Relaxed structures: P-4m2 AlGaAs2(100) [zincblende (110)] on Fm-3m Li2S(110)

1 cell of AlGaAs2(100) on 1 of Li2S(110), with [010] along [1-10]; the film is strained by +0.1% and −0.2% in the plane and +0.2% along its normal. The learned potential PET-MAD placed the film on the substrate, for up to three pairs of terminations. DFT then relaxed up to 6 Å on each side of the interface, with the rest of the substrate held and the rest of the film rigid, and the same atoms of each slab alone.

The interface (6 Al, 12 As, 6 Ga, 18 Li and 9 S atoms), relaxed in r2SCAN+rVV10:
51
Lattice="4.0021 0 0 0 5.6598 0 0 0 53.76" pbc="T T F"
S 0.004 0 6.777
Li 2.003 1.264 6.847
Li 2.004 4.395 6.841
Li 0.001 1.399 8.748
S 2.002 2.831 8.706
Li 0 4.262 8.749
Li 2.001 1.413 10.737
Li 2.003 4.248 10.736
S 0.001 0 10.755
Li 0 1.415 12.728
S 2.001 2.83 12.728
Li 0 4.245 12.728
S 0 0 14.729
Li 2.001 1.415 14.729
Li 2.001 4.245 14.729
Li 0 1.415 16.73
S 2.001 2.83 16.73
Li 0 4.245 16.73
Li 2 1.414 18.721
Li 2 4.247 18.725
S 4.001 5.659 18.727
Li 4 1.439 20.699
S 1.999 2.836 20.696
Li 3.999 4.222 20.734
Li 1.998 1.325 22.56
S 3.998 5.633 22.717
Li 1.998 4.146 22.905
Al 3.997 1.034 24.85
As 1.996 2.429 24.774
Ga 1.995 3.755 26.808
As 3.996 5.161 26.756
Al 3.996 0.917 28.768
As 1.995 2.33 28.787
Ga 1.993 3.749 30.78
As 3.996 5.175 30.78
Al 3.996 0.92 32.781
As 1.996 2.325 32.781
Ga 1.993 3.749 34.782
As 3.996 5.175 34.782
Al 3.996 0.92 36.783
As 1.996 2.325 36.783
Ga 1.993 3.749 38.784
As 3.996 5.175 38.784
Al 3.996 0.92 40.785
As 1.996 2.325 40.785
Ga 1.998 3.766 42.762
As 4 5.2 42.807
As 1.999 2.317 44.76
Al 4.001 0.907 44.883
Ga 1.994 4.166 46.318
As 3.997 5.33 47.016

The strained slab of P-4m2 AlGaAs2(100) [zincblende (110)] alone (6 Al, 12 As and 6 Ga atoms), relaxed in r2SCAN+rVV10:
24
Lattice="4.0021 0 0 0 5.6598 0 0 0 35.84" pbc="T T F"
As 1.99 2.519 6.673
Al 3.991 1.34 7.343
Ga 1.992 3.732 8.826
As 3.993 5.161 8.916
Al 3.993 0.93 10.928
As 1.992 2.356 10.893
Ga 1.991 3.748 12.916
As 3.993 5.174 12.916
Al 3.993 0.919 14.918
As 1.993 2.323 14.917
Ga 1.991 3.748 16.918
As 3.993 5.174 16.919
Al 3.993 0.919 18.92
As 1.993 2.323 18.919
Ga 1.991 3.748 20.92
As 3.993 5.174 20.921
Al 3.993 0.919 22.922
As 1.993 2.323 22.922
Ga 1.996 3.765 24.899
As 3.997 5.198 24.944
As 1.997 2.316 26.897
Al 3.999 0.906 27.02
Ga 1.992 4.165 28.455
As 3.994 5.329 29.152

The interface (6 Al, 12 As, 6 Ga, 18 Li and 9 S atoms), relaxed in r2SCAN+rVV10:
51
Lattice="4.0021 0 0 0 5.6598 0 0 0 53.76" pbc="T T F"
S 0.004 0 6.768
Li 2.003 1.264 6.839
Li 2.004 4.395 6.833
Li 0.001 1.399 8.74
S 2.002 2.831 8.698
Li 0 4.262 8.741
S 0.001 0 10.746
Li 2.001 1.413 10.729
Li 2.003 4.248 10.728
Li 0 1.415 12.72
S 2.001 2.83 12.72
Li 0 4.245 12.72
S 0 0 14.721
Li 2.001 1.415 14.721
Li 2.001 4.245 14.721
Li 0 1.415 16.722
S 2.001 2.83 16.722
Li 0 4.245 16.722
S 4.001 0 18.72
Li 1.999 1.415 18.713
Li 2 4.247 18.714
Li 3.999 1.436 20.697
S 1.998 2.837 20.691
Li 3.999 4.225 20.72
Li 1.997 1.322 22.558
S 3.998 5.639 22.711
Li 1.997 4.179 22.85
As 1.996 2.49 24.757
Ga 3.997 1.094 24.903
Al 1.995 3.786 26.796
As 3.996 5.192 26.779
Ga 3.995 0.96 28.782
As 1.994 2.377 28.793
Al 1.993 3.798 30.785
As 3.995 5.202 30.785
Ga 3.993 0.967 32.785
As 1.993 2.393 32.786
Al 1.993 3.798 34.787
As 3.995 5.202 34.787
Ga 3.993 0.967 36.788
As 1.993 2.393 36.788
Al 1.993 3.798 38.789
As 3.995 5.202 38.789
Ga 3.993 0.967 40.79
As 1.993 2.393 40.79
Al 1.993 3.812 42.778
As 3.995 5.231 42.805
As 1.998 2.381 44.779
Ga 4 0.953 44.873
Al 1.989 4.215 46.36
As 3.992 5.394 47.021

The strained slab of P-4m2 AlGaAs2(100) [zincblende (110)] alone (6 Al, 12 As and 6 Ga atoms), relaxed in r2SCAN+rVV10:
24
Lattice="4.0021 0 0 0 5.6598 0 0 0 35.84" pbc="T T F"
As 1.991 2.543 6.684
Ga 3.992 1.378 7.381
Al 1.992 3.775 8.82
As 3.993 5.192 8.935
Ga 3.992 0.975 10.938
As 1.991 2.402 10.891
Al 1.99 3.793 12.915
As 3.992 5.198 12.914
Ga 3.989 0.963 14.915
As 1.99 2.388 14.916
Al 1.99 3.793 16.917
As 3.992 5.198 16.916
Ga 3.989 0.963 18.917
As 1.99 2.388 18.918
Al 1.99 3.793 20.919
As 3.992 5.198 20.918
Ga 3.989 0.963 22.919
As 1.99 2.388 22.92
Al 1.99 3.808 24.908
As 3.991 5.226 24.935
As 1.994 2.377 26.908
Ga 3.996 0.948 27.003
Al 1.986 4.21 28.49
As 3.988 5.389 29.151
